Relaxed surfaces of MoC (P-6m2)

Miller indices refer to the conventional cell with roughly a = 2.9 Å, c = 2.8 Å. A slab's termination, or an adsorbate's site, needn't be the most stable one. Unless it was free, the lattice is the bulk crystal's, which may come from another functional.

A (0001) slab (12 C and 12 Mo atoms), relaxed in r2SCAN:
24
Lattice="2.9113 0 0 0 5.0425 0 0 0 31.4843" pbc="T T F"
C 1.456 4.124 7.598
Mo 0 0.004 8.674
Mo 1.456 2.51 8.713
C 0 1.724 10.087
C 1.456 4.192 10.124
Mo 0 0.008 11.513
Mo 1.456 2.522 11.511
C 0 1.685 12.922
C 1.456 4.212 12.923
Mo 0 0.011 14.336
Mo 1.456 2.53 14.332
C 0 1.69 15.739
C 1.456 4.211 15.745
Mo 1.456 2.532 17.148
Mo 0 0.009 17.152
C 0 1.691 18.562
C 1.456 4.206 18.563
Mo 0 0.001 19.973
Mo 1.456 2.529 19.971
C 0 1.671 21.36
C 1.456 4.245 21.398
Mo 1.456 2.526 22.81
Mo 0 5.031 22.771
C 0 1.602 23.887

A (11-22) slab (15 C and 15 Mo atoms), relaxed in r2SCAN:
30
Lattice="4.0513 0 0 0 5.0425 0 0 0 28.7521" pbc="T T F"
C 3.237 3.318 7.331
Mo 1.074 2.547 7.389
Mo 4.012 0.028 8.29
C 1.943 0.891 8.372
Mo 3.02 2.518 9.316
C 0.995 3.357 9.296
Mo 1.94 0.008 10.317
C 3.969 0.815 10.321
Mo 0.907 2.515 11.346
C 2.945 3.357 11.344
C 1.89 0.834 12.348
Mo 3.915 5.034 12.346
Mo 2.874 2.517 13.362
C 0.847 3.358 13.366
C 3.852 0.836 14.376
Mo 1.826 5.037 14.376
Mo 0.779 2.517 15.39
C 2.806 3.358 15.386
C 1.763 0.834 16.404
Mo 3.789 5.034 16.406
Mo 2.746 2.515 17.406
C 0.708 3.357 17.408
Mo 1.713 0.008 18.435
C 3.735 0.815 18.431
Mo 0.633 2.518 19.436
C 2.658 3.357 19.456
C 1.71 0.891 20.38
Mo 3.692 0.028 20.462
Mo 2.579 2.547 21.363
C 0.416 3.318 21.421

A (30-31) slab (30 C and 30 Mo atoms), relaxed in r2SCAN with the first 22 atoms held:
60
Lattice="5.8226 0 0 1.4556 8.8202 0 0 0 26.6603" pbc="T T F"
C 2.911 5.789 11.317
C 5.823 5.789 11.317
Mo 2.911 1.258 11.719
Mo 5.823 1.258 11.719
C 2.911 8.488 12.122
C 5.823 8.488 12.122
Mo 2.911 3.958 12.525
Mo 5.823 3.958 12.525
C 1.456 2.368 12.927
C 4.367 2.368 12.927
Mo 2.911 6.658 13.33
Mo 5.823 6.658 13.33
C 1.456 5.068 13.733
C 4.367 5.068 13.733
Mo 1.456 0.538 14.135
Mo 4.367 0.538 14.135
C 1.456 7.768 14.538
C 4.367 7.768 14.538
Mo 1.456 3.238 14.941
Mo 4.367 3.238 14.941
C 2.911 1.647 15.344
C 5.823 1.647 15.344
Mo 5.821 5.213 7.802
Mo 2.915 5.254 7.789
C 2.912 0.736 8.2
C 1.492 3.838 8.196
C 4.341 3.836 8.209
Mo 2.92 8.031 8.571
Mo 5.812 8.02 8.569
C 1.452 6.441 8.845
C 4.372 6.464 8.891
Mo 1.464 1.984 9.289
Mo 4.358 1.982 9.288
C 5.822 0.404 9.63
C 2.909 0.365 9.726
Mo 1.456 4.663 10.129
Mo 4.365 4.664 10.135
C 2.91 3.04 10.522
C 5.824 3.079 10.521
Mo 1.455 7.377 10.897
Mo 4.367 7.362 10.905
Mo 1.455 5.941 15.747
Mo 4.368 5.94 15.743
C 2.919 4.357 16.137
C 5.815 4.353 16.138
Mo 4.365 8.644 16.515
Mo 1.457 8.658 16.504
C 2.882 7.056 16.963
C 5.852 7.057 16.961
Mo 2.899 2.511 17.381
Mo 5.834 2.509 17.396
C 4.35 0.889 17.746
C 1.474 0.897 17.755
Mo 2.958 5.207 18.135
Mo 5.775 5.206 18.134
C 4.368 3.736 18.287
C 1.454 3.822 18.329
Mo 2.873 7.967 18.824
Mo 5.865 7.97 18.821
C 4.366 6.603 19.193

A (30-32) slab (15 C and 15 Mo atoms), relaxed in r2SCAN with the first 10 atoms held:
30
Lattice="2.9113 0 0 0 9.8421 0 0 0 24.6843" pbc="T T F"
C 0 1.907 10.899
Mo 1.456 3.547 10.899
C 1.456 8.038 11.62
Mo 0 9.678 11.62
C 0 4.326 12.342
Mo 1.456 5.967 12.342
C 1.456 0.615 13.064
Mo 0 2.256 13.064
C 0 6.746 13.786
Mo 1.456 8.386 13.786
C 1.456 0.756 7.386
Mo 0 2.201 7.362
C 0 6.999 8.094
Mo 1.456 8.483 8.05
C 1.456 3.225 8.681
Mo 0 4.862 8.714
Mo 1.456 1.111 9.477
C 0 9.29 9.491
C 1.456 5.573 10.168
Mo 0 7.253 10.185
C 1.456 3.047 14.521
Mo 0 4.696 14.495
Mo 1.456 0.994 15.197
C 0 9.184 15.208
C 1.456 5.411 15.943
Mo 0 7.075 15.983
C 0 1.797 16.634
Mo 1.456 3.369 16.585
C 1.456 8.153 17.193
Mo 0 9.549 17.26

A (31-40) slab (15 C and 15 Mo atoms), relaxed in r2SCAN with the first 12 atoms held:
30
Lattice="2.8174 0 0 0 10.4968 0 0 0 24.836" pbc="T T F"
C 1.409 9.689 10.553
Mo 0 3.634 10.786
C 1.409 2.019 11.253
Mo 0 6.46 11.486
C 1.409 4.845 11.952
Mo 0 9.286 12.185
C 1.409 7.671 12.651
Mo 0 1.615 12.884
C 1.409 0 13.35
Mo 0 4.441 13.583
C 1.409 2.826 14.05
Mo 0 7.267 14.283
Mo 0 0.002 7.402
C 1.409 9.13 7.882
Mo 0 2.842 8.063
C 1.409 1.287 8.455
Mo 0 5.614 8.764
C 1.409 4.052 9.167
Mo 0 8.495 9.367
C 1.409 6.859 9.823
Mo 0 0.827 10.091
C 1.409 5.649 14.733
Mo 0 10.111 14.999
C 1.409 8.471 15.451
Mo 0 2.42 15.698
C 1.409 0.846 15.928
Mo 0 5.22 16.38
C 1.409 3.697 16.619
Mo 0 7.963 17.029
C 1.409 6.564 17.323

A (21-31) slab (30 C and 30 Mo atoms), relaxed in r2SCAN with the first 24 atoms held:
60
Lattice="6.3424 0 0 2.6727 7.224 0 0 0 28.1206" pbc="T T F"
C 3.086 0.618 11.804
C 7.594 4.23 11.804
Mo 5.006 1.668 11.954
Mo 3.171 5.28 11.954
C 3.755 3.304 12.706
C 8.262 6.916 12.706
Mo 1.167 0.742 12.857
Mo 5.674 4.354 12.857
C 6.258 2.378 13.609
C 4.423 5.99 13.609
Mo 1.835 3.428 13.759
Mo 6.342 7.04 13.759
C 2.418 1.452 14.512
C 6.926 5.064 14.512
Mo 4.338 2.502 14.662
Mo 2.503 6.114 14.662
C 4.921 0.526 15.414
C 3.086 4.138 15.414
Mo 6.841 1.575 15.565
Mo 5.006 5.187 15.565
C 5.589 3.212 16.317
C 3.755 6.824 16.317
Mo 3.002 0.649 16.468
Mo 7.509 4.261 16.468
C 3.175 5.604 7.498
Mo 5.023 6.27 7.51
Mo 6.926 2.7 7.631
C 5.777 4.376 8.159
C 1.296 0.799 8.297
Mo 3.082 1.75 8.405
Mo 7.673 5.399 8.373
C 6.45 7.054 9.023
C 1.89 3.417 9.08
Mo 5.715 0.875 9.244
Mo 3.844 4.463 9.214
C 4.421 2.469 9.964
C 2.577 6.084 10.015
Mo 6.332 3.537 10.161
Mo 4.518 7.13 10.158
C 0.569 1.538 10.913
C 5.087 5.151 10.89
Mo 2.503 2.592 11.049
Mo 7.015 6.217 11.039
C 1.747 2.282 17.208
C 6.237 5.893 17.229
Mo 3.681 3.345 17.364
Mo 8.178 6.954 17.365
C 2.435 4.969 18.113
C 4.262 1.368 18.151
Mo 6.183 2.428 18.275
Mo 4.355 6.045 18.287
C 0.413 0.511 18.882
C 4.882 4.083 19.024
Mo 2.34 1.456 19.125
Mo 6.841 5.06 19.187
C 1.284 3.155 19.748
C 5.757 6.823 19.733
Mo 4.905 0.37 20.04
Mo 2.973 4.161 20.011
C 8.367 5.847 20.469

A (30-32) slab (30 C and 30 Mo atoms), relaxed in r2SCAN with the first 24 atoms held:
60
Lattice="2.9113 0 0 0 19.6841 0 0 0 25.406" pbc="T T F"
C 0 1.907 10.899
Mo 1.456 3.547 10.899
C 0 11.749 10.899
Mo 1.456 13.389 10.899
C 1.456 8.038 11.62
Mo 0 9.678 11.62
C 1.456 17.88 11.62
Mo 0 19.52 11.62
C 0 4.326 12.342
Mo 1.456 5.967 12.342
C 0 14.169 12.342
Mo 1.456 15.809 12.342
C 1.456 0.615 13.064
Mo 0 2.256 13.064
C 1.456 10.457 13.064
Mo 0 12.098 13.064
C 0 6.746 13.786
Mo 1.456 8.386 13.786
C 0 16.588 13.786
Mo 1.456 18.228 13.786
C 1.456 3.035 14.507
Mo 0 4.675 14.507
C 1.456 12.877 14.507
Mo 0 14.517 14.507
C 1.456 0.745 7.386
Mo 0 2.195 7.355
Mo 1.456 18.313 8.045
C 0 6.909 8.129
Mo 1.456 8.382 8.085
C 0 16.86 8.07
C 1.456 3.212 8.675
Mo 0 4.837 8.732
C 1.456 13.143 8.813
Mo 0 14.643 8.762
C 0 9.369 9.404
Mo 1.456 11.007 9.441
Mo 1.456 1.105 9.475
C 0 19.13 9.499
C 1.456 5.572 10.18
Mo 0 7.261 10.2
C 1.456 15.429 10.196
Mo 0 17.086 10.178
Mo 1.456 0.975 15.213
C 0 9.173 15.21
Mo 1.456 10.838 15.2
C 0 19.026 15.244
C 1.456 15.327 15.925
Mo 0 16.973 15.914
C 1.456 5.388 15.956
Mo 0 7.059 15.984
C 0 1.776 16.636
Mo 1.456 3.351 16.589
C 0 11.562 16.661
Mo 1.456 13.213 16.695
C 1.456 8.128 17.184
Mo 0 9.526 17.273
Mo 0 19.354 17.295
C 1.456 17.784 17.368
C 0 14.296 17.907
Mo 1.456 15.691 17.981
